Relaxed structures: Mg2C3

Biaxial strain was applied to Mg2C3 in the (100) plane. Positive strain is tensile. The atoms and the rest of the lattice relaxed, so that the only stress is the imposed one.

Mg2C3 (C2/m), relaxed in LDA (VASP):
{"group": "C2/m", "cell": {"a": 4.743, "b": 4.608, "c": 4.934, "beta": 103.72}, "sites": [["C", "2a", 0, 0, 0], ["C", "4i", 0.1997, 0, 0.2376], ["Mg", "4i", 0.191, 0.5, 0.3006]]}

Mg2C3 (C2/m), relaxed in WC (SIESTA):
{"group": "C2/m", "cell": {"a": 4.82, "b": 4.667, "c": 5.063, "beta": 104.22}, "sites": [["C", "2a", 0, 0, 0], ["C", "4i", 0.1996, 0, 0.2406], ["Mg", "4i", 0.1911, 0.5, 0.3013]]}

Mg2C3 (C2/m), -1.5% biaxial strain in the (100) plane, relaxed in HSE06 (our DFT code):
{"group": "C2/m", "cell": {"a": 4.852, "b": 4.596, "c": 4.932, "beta": 104.21}, "sites": [["C", "2a", 0, 0, 0], ["C", "4i", 0.1997, 0, 0.2354], ["Mg", "4i", 0.1891, 0.5, 0.2991]]}

Mg2C3 (C2/m), -1.5% biaxial strain in the (100) plane, relaxed in PBEsol (our DFT code):
{"group": "C2/m", "cell": {"a": 4.867, "b": 4.585, "c": 4.903, "beta": 103.79}, "sites": [["C", "2a", 0, 0, 0], ["C", "4i", 0.2031, 0, 0.2349], ["Mg", "4i", 0.1889, 0.5, 0.2975]]}

Mg2C3 (C2/m), -1.5% biaxial strain in the (100) plane, relaxed in r2SCAN (our DFT code):
{"group": "C2/m", "cell": {"a": 4.841, "b": 4.608, "c": 4.936, "beta": 104.01}, "sites": [["C", "2a", 0, 0, 0], ["C", "4i", 0.1991, 0, 0.2365], ["Mg", "4i", 0.1904, 0.5, 0.2987]]}

Mg2C3 (C2/m), -1.5% biaxial strain in the (100) plane, relaxed in LDA (VASP):
{"group": "C2/m", "cell": {"a": 4.812, "b": 4.539, "c": 4.858, "beta": 103.47}, "sites": [["C", "2a", 0, 0, 0], ["C", "4i", 0.2032, 0, 0.2353], ["Mg", "4i", 0.189, 0.5, 0.2976]]}

Mg2C3 (C2/m), -1.5% biaxial strain in the (100) plane, relaxed in r2SCAN+rVV10 (VASP):
{"group": "C2/m", "cell": {"a": 4.827, "b": 4.589, "c": 4.912, "beta": 103.8}, "sites": [["C", "2a", 0, 0, 0], ["C", "4i", 0.2004, 0, 0.2366], ["Mg", "4i", 0.1903, 0.5, 0.298]]}

Mg2C3 (C2/m), -1.5% biaxial strain in the (100) plane, relaxed in HISS (our DFT code):
{"group": "C2/m", "cell": {"a": 4.832, "b": 4.588, "c": 4.925, "beta": 104.29}, "sites": [["C", "2a", 0, 0, 0], ["C", "4i", 0.1976, 0, 0.2353], ["Mg", "4i", 0.1892, 0.5, 0.2996]]}

Mg2C3 (C2/m), +1.5% biaxial strain in the (100) plane, relaxed in HSE06 (our DFT code):
{"group": "C2/m", "cell": {"a": 4.72, "b": 4.736, "c": 5.082, "beta": 104.85}, "sites": [["C", "2a", 0, 0, 0], ["C", "4i", 0.1924, 0, 0.2397], ["Mg", "4i", 0.1915, 0.5, 0.3051]]}

Mg2C3 (C2/m), +1.5% biaxial strain in the (100) plane, relaxed in PBEsol (our DFT code):
{"group": "C2/m", "cell": {"a": 4.732, "b": 4.725, "c": 5.053, "beta": 104.33}, "sites": [["C", "2a", 0, 0, 0], ["C", "4i", 0.1961, 0, 0.2393], ["Mg", "4i", 0.192, 0.5, 0.3033]]}

Mg2C3 (C2/m), +1.5% biaxial strain in the (100) plane, relaxed in r2SCAN (our DFT code):
{"group": "C2/m", "cell": {"a": 4.711, "b": 4.748, "c": 5.087, "beta": 104.68}, "sites": [["C", "2a", 0, 0, 0], ["C", "4i", 0.192, 0, 0.2405], ["Mg", "4i", 0.1925, 0.5, 0.3046]]}

Mg2C3 (C2/m), +1.5% biaxial strain in the (100) plane, relaxed in LDA (VASP):
{"group": "C2/m", "cell": {"a": 4.679, "b": 4.678, "c": 5.006, "beta": 104.02}, "sites": [["C", "2a", 0, 0, 0], ["C", "4i", 0.1961, 0, 0.2397], ["Mg", "4i", 0.1924, 0.5, 0.3035]]}

Mg2C3 (C2/m), +1.5% biaxial strain in the (100) plane, relaxed in r2SCAN+rVV10 (VASP):
{"group": "C2/m", "cell": {"a": 4.698, "b": 4.729, "c": 5.061, "beta": 104.43}, "sites": [["C", "2a", 0, 0, 0], ["C", "4i", 0.1934, 0, 0.2406], ["Mg", "4i", 0.1928, 0.5, 0.3039]]}

Mg2C3 (C2/m), +1.5% biaxial strain in the (100) plane, relaxed in HISS (our DFT code):
{"group": "C2/m", "cell": {"a": 4.703, "b": 4.728, "c": 5.076, "beta": 104.98}, "sites": [["C", "2a", 0, 0, 0], ["C", "4i", 0.1904, 0, 0.2395], ["Mg", "4i", 0.191, 0.5, 0.3054]]}

Mg2C3 (C2/m), +3% biaxial strain in the (100) plane, relaxed in HSE06 (our DFT code):
{"group": "C2/m", "cell": {"a": 4.663, "b": 4.806, "c": 5.157, "beta": 105.29}, "sites": [["C", "2a", 0, 0, 0], ["C", "4i", 0.1882, 0, 0.2415], ["Mg", "4i", 0.1917, 0.5, 0.3081]]}

Mg2C3 (C2/m), +3% biaxial strain in the (100) plane, relaxed in PBEsol (our DFT code):
{"group": "C2/m", "cell": {"a": 4.674, "b": 4.795, "c": 5.128, "beta": 104.72}, "sites": [["C", "2a", 0, 0, 0], ["C", "4i", 0.1921, 0, 0.2412], ["Mg", "4i", 0.1927, 0.5, 0.3063]]}

Mg2C3 (C2/m), +3% biaxial strain in the (100) plane, relaxed in r2SCAN (our DFT code):
{"group": "C2/m", "cell": {"a": 4.655, "b": 4.819, "c": 5.162, "beta": 105.13}, "sites": [["C", "2a", 0, 0, 0], ["C", "4i", 0.188, 0, 0.2422], ["Mg", "4i", 0.1926, 0.5, 0.3075]]}

Mg2C3 (C2/m), +3% biaxial strain in the (100) plane, relaxed in LDA (VASP):
{"group": "C2/m", "cell": {"a": 4.622, "b": 4.747, "c": 5.08, "beta": 104.42}, "sites": [["C", "2a", 0, 0, 0], ["C", "4i", 0.1922, 0, 0.2416], ["Mg", "4i", 0.1931, 0.5, 0.3065]]}

Mg2C3 (C2/m), +3% biaxial strain in the (100) plane, relaxed in r2SCAN+rVV10 (VASP):
{"group": "C2/m", "cell": {"a": 4.643, "b": 4.799, "c": 5.136, "beta": 104.87}, "sites": [["C", "2a", 0, 0, 0], ["C", "4i", 0.1895, 0, 0.2423], ["Mg", "4i", 0.1931, 0.5, 0.3069]]}

Mg2C3 (C2/m), +3% biaxial strain in the (100) plane, relaxed in HISS (our DFT code):
{"group": "C2/m", "cell": {"a": 4.647, "b": 4.798, "c": 5.151, "beta": 105.45}, "sites": [["C", "2a", 0, 0, 0], ["C", "4i", 0.1862, 0, 0.2413], ["Mg", "4i", 0.191, 0.5, 0.3084]]}

Mg2C3 (C2/m), +3% biaxial strain in the (100) plane, relaxed in WC (SIESTA):
{"group": "C2/m", "cell": {"a": 4.704, "b": 4.807, "c": 5.214, "beta": 105.04}, "sites": [["C", "2a", 0, 0, 0], ["C", "4i", 0.1915, 0, 0.2446], ["Mg", "4i", 0.1925, 0.5, 0.3071]]}

Mg2C3 (C2/m), +3% biaxial strain in the (100) plane, other dimensions held, relaxed in HSE06 (our DFT code):
{"group": "C2/m", "cell": {"a": 4.792, "b": 4.806, "c": 5.157, "beta": 104.89}, "sites": [["C", "2a", 0, 0, 0], ["C", "4i", 0.1889, 0, 0.2382], ["Mg", "4i", 0.1908, 0.5, 0.307]]}

Mg2C3 (C2/m), +3% biaxial strain in the (100) plane, other dimensions held, relaxed in PBEsol (our DFT code):
{"group": "C2/m", "cell": {"a": 4.806, "b": 4.795, "c": 5.128, "beta": 104.43}, "sites": [["C", "2a", 0, 0, 0], ["C", "4i", 0.1929, 0, 0.2378], ["Mg", "4i", 0.1913, 0.5, 0.305]]}

Mg2C3 (C2/m), +3% biaxial strain in the (100) plane, other dimensions held, relaxed in r2SCAN (our DFT code):
{"group": "C2/m", "cell": {"a": 4.781, "b": 4.819, "c": 5.162, "beta": 104.71}, "sites": [["C", "2a", 0, 0, 0], ["C", "4i", 0.1886, 0, 0.239], ["Mg", "4i", 0.1921, 0.5, 0.3064]]}

Mg2C3 (C2/m), +3% biaxial strain in the (100) plane, other dimensions held, relaxed in LDA (VASP):
{"group": "C2/m", "cell": {"a": 4.751, "b": 4.747, "c": 5.08, "beta": 104.11}, "sites": [["C", "2a", 0, 0, 0], ["C", "4i", 0.193, 0, 0.2382], ["Mg", "4i", 0.1917, 0.5, 0.3053]]}

Mg2C3 (C2/m), +3% biaxial strain in the (100) plane, other dimensions held, relaxed in r2SCAN+rVV10 (VASP):
{"group": "C2/m", "cell": {"a": 4.768, "b": 4.799, "c": 5.136, "beta": 104.49}, "sites": [["C", "2a", 0, 0, 0], ["C", "4i", 0.1902, 0, 0.2392], ["Mg", "4i", 0.1924, 0.5, 0.3057]]}

Mg2C3 (C2/m), +3% biaxial strain in the (100) plane, other dimensions held, relaxed in HISS (our DFT code):
{"group": "C2/m", "cell": {"a": 4.774, "b": 4.798, "c": 5.151, "beta": 105.01}, "sites": [["C", "2a", 0, 0, 0], ["C", "4i", 0.1869, 0, 0.238], ["Mg", "4i", 0.1905, 0.5, 0.3072]]}
